CsK2At3 (P-3m1)

The starting structure is a guess, made by putting other elements into another crystal's structure, with its cell estimated from like compounds, by learned potentials and a fit to DFT's volumes.

How was it computed?
We optimised the atoms and lattice with plane-wave HSE06 in our DFT code, keeping the symmetry. We then ran r2SCAN+D3(BJ)-ATM+SOC (our DFT code) on the result. For comparison we relaxed it with r2SCAN (our DFT code).

Computing times, on virtual CPUs of a shared AMD EPYC server
Method | k-points | One run
HSE06 (our DFT code) | 6×6×2 | 54 s on 6 CPUs
HSE06 (VASP) | 5×5×2 | not given
r2SCAN (our DFT code) | 6×6×2 | 46 s on 1 CPU
r2SCAN+D3(BJ)-ATM+SOC (our DFT code) | 6×6×2 | 42 s on 2 CPUs
MS-PBEl (VASP) | 6×6×2 | not given
One run is the wall time to compute the 6-atom cell from scratch, at fixed geometry with those k-points, plus any analysis of its bands, orbitals and charges, which differs between methods. Semilocal runs correct the energies, forces and stresses of HSE06 (VASP) for a coarse k-mesh, and a single run's time leaves them out.

Spin-orbit coupling splits the 6p bands of At by 2 eV or more, so the gaps, masses and densities of states of a method without it are rough.

What does the calculation predict?
Property | Method and value
Band gap (eV) | HSE06 gives 3.87, r2SCAN gives 3.58, r2SCAN+D3(BJ)-ATM+SOC gives 2.73
Formation energy (eV/atom) | HSE06 gives −1.745, r2SCAN gives −1.754
Volume per atom (Å³) | HSE06 gives 53.69, r2SCAN gives 52.74
Harmonic-mean electron mass (m_e) | r2SCAN gives 0.290, r2SCAN+D3(BJ)-ATM+SOC gives 0.279

In HSE06 the gap is direct; the valence edge is mainly At p; the conduction edge is mainly At s and K s.

What is known of its stability?
At 0 K, PBEsol in our DFT code finds no imaginary vibration at the zone centre, though the machine-learned potential PET-MAD-S 1.6+D3(BJ) finds a vibration that is very soft or unstable.

Where are the atoms?
data_CsK2At3
_symmetry_space_group_name_H-M 'P-3m1'
_symmetry_Int_Tables_number 164
_cell_length_a 5.324
_cell_length_b 5.324
_cell_length_c 13.122
_cell_angle_alpha 90
_cell_angle_beta 90
_cell_angle_gamma 120
loop_
_atom_site_label
_atom_site_fract_x
_atom_site_fract_y
_atom_site_fract_z
K1 0.3333 0.6667 0.3436
Cs1 0 0 0
At1 0 0 0.5
At2 0.6667 0.3333 0.1877